Relaxed crystal structures

Na2TlSbS4 (P-421c), relaxed in r2SCAN+rVV10:
{"group": "P-42_1c", "cell": {"a": 7.041, "c": 7.885}, "sites": [["Na", "4d", 0, 0.5, 0.1038], ["Tl", "2a", 0, 0, 0], ["Sb", "2b", 0, 0, 0.5], ["S", "8e", 0.1682, 0.226, 0.3411]]}

KNaSb2S4 (P2/c), relaxed in r2SCAN+rVV10:
{"group": "P2/n", "cell": {"a": 8.41, "b": 8.654, "c": 6.853, "beta": 123.04}, "sites": [["Na", "2f", 0.75, 0.3904, 0.25], ["K", "2e", 0.25, 0.8919, 0.25], ["Sb", "2e", 0.25, 0.3643, 0.25], ["Sb", "2f", 0.75, 0.8334, 0.25], ["S", "4g", 0.4666, 0.186, 0.2275], ["S", "4g", 0.9636, 0.6506, 0.2342]]}

CsNaSb2S4 (P2/c), relaxed in r2SCAN+rVV10:
{"group": "P2/n", "cell": {"a": 8.298, "b": 9.67, "c": 6.82, "beta": 121.1}, "sites": [["Na", "2f", 0.75, 0.4044, 0.25], ["Cs", "2e", 0.25, 0.9108, 0.25], ["Sb", "2e", 0.25, 0.3774, 0.25], ["Sb", "2f", 0.75, 0.7967, 0.25], ["S", "4g", 0.4653, 0.2193, 0.2166], ["S", "4g", 0.9651, 0.6367, 0.2269]]}

CsNaSb2Se4 (P2/c), relaxed in r2SCAN+rVV10:
{"group": "P2/n", "cell": {"a": 8.458, "b": 10.031, "c": 7.141, "beta": 120.38}, "sites": [["Na", "2f", 0.75, 0.4082, 0.25], ["Cs", "2e", 0.25, 0.9122, 0.25], ["Sb", "2e", 0.25, 0.3712, 0.25], ["Sb", "2f", 0.75, 0.7966, 0.25], ["Se", "4g", 0.4741, 0.2116, 0.2155], ["Se", "4g", 0.9723, 0.6339, 0.2234]]}

RbNaSb2S4 (P2/c), relaxed in r2SCAN+rVV10:
{"group": "P2/c", "cell": {"a": 8.574, "b": 8.737, "c": 6.879, "beta": 121.67}, "sites": [["Na", "2e", 0, 0.6378, 0.25], ["Rb", "2f", 0.5, 0.1411, 0.25], ["Sb", "2e", 0, 0.0941, 0.25], ["Sb", "2f", 0.5, 0.5999, 0.25], ["S", "4g", 0.1961, 0.905, 0.2197], ["S", "4g", 0.7186, 0.4343, 0.2219]]}

KNaSb2S4 (P2/c), relaxed in r2SCAN+rVV10:
{"group": "P2/c", "cell": {"a": 8.489, "b": 8.535, "c": 6.865, "beta": 122.92}, "sites": [["Na", "2e", 0, 0.6367, 0.25], ["K", "2f", 0.5, 0.1389, 0.25], ["Sb", "2e", 0, 0.0987, 0.25], ["Sb", "2f", 0.5, 0.6016, 0.25], ["S", "4g", 0.2037, 0.9074, 0.2274], ["S", "4g", 0.7207, 0.427, 0.2306]]}

Na2SbAsS4 (P21), relaxed in r2SCAN+rVV10:
{"group": "P2_1", "cell": {"a": 8.039, "b": 8.18, "c": 6.691, "beta": 123.73}, "sites": [["Na", "2a", 0.7465, 0.634, -0.0007], ["Na", "2a", 0.7481, 0.3652, 0.4969], ["Sb", "2a", 0.7422, 0.1009, 0.0001], ["As", "2a", 0.7593, 0.9115, 0.5194], ["S", "2a", 0.9675, 0.9068, 0.9751], ["S", "2a", 0.5243, 0.9028, 0.0155], ["S", "2a", 0.9684, 0.0834, 0.4964], ["S", "2a", 0.5353, 0.0847, 0.5094]]}

KNaSb2S4 (C2), relaxed in r2SCAN:
{"group": "C2", "cell": {"a": 8.654, "b": 8.752, "c": 6.902, "beta": 123.45}, "sites": [["Na", "2a", 0, 0.635, 0], ["K", "2b", 0, 0.3594, 0.5], ["Sb", "2a", 0, 0.0936, 0], ["Sb", "2b", 0, 0.9009, 0.5], ["S", "4c", 0.2072, 0.9167, 0.9766], ["S", "4c", 0.213, 0.0776, 0.4868]]}

KNaSb2S4 (P21), relaxed in r2SCAN+rVV10:
{"group": "P2_1", "cell": {"a": 6.102, "b": 5.905, "c": 11.496, "beta": 88.69}, "sites": [["K", "2a", 0.5041, 0.5, 0.866], ["Na", "2a", 0.0115, 0.5863, 0.621], ["Sb", "2a", 0.0133, 0.0455, 0.8748], ["Sb", "2a", 0.4638, 1.061, 0.6267], ["S", "2a", -0.0007, 0.4643, 0.8909], ["S", "2a", 0.4057, -0.0034, 0.8677], ["S", "2a", 0.5113, 0.6463, 0.6044], ["S", "2a", 0.0647, 0.0881, 0.6268]]}

KNaSb2S4 (P-1), relaxed in r2SCAN+rVV10:
{"group": "P-1", "cell": {"a": 6.055, "b": 12.016, "c": 6.857, "alpha": 112.3, "beta": 113.83, "gamma": 89.32}, "sites": [["Na", "2i", 0.8587, 0.0667, 0.2474], ["K", "2i", 0.8723, 0.5657, 0.2459], ["Sb", "2i", 0.3817, 0.2874, 0.2251], ["Sb", "2i", 0.4165, 0.8143, 0.2715], ["S", "2i", 0.7775, 0.2965, 0.2089], ["S", "2i", 0.8122, 0.8327, 0.2599], ["S", "2i", 0.3485, 0.0906, 0.2446], ["S", "2i", 0.3942, 0.6163, 0.2959]]}
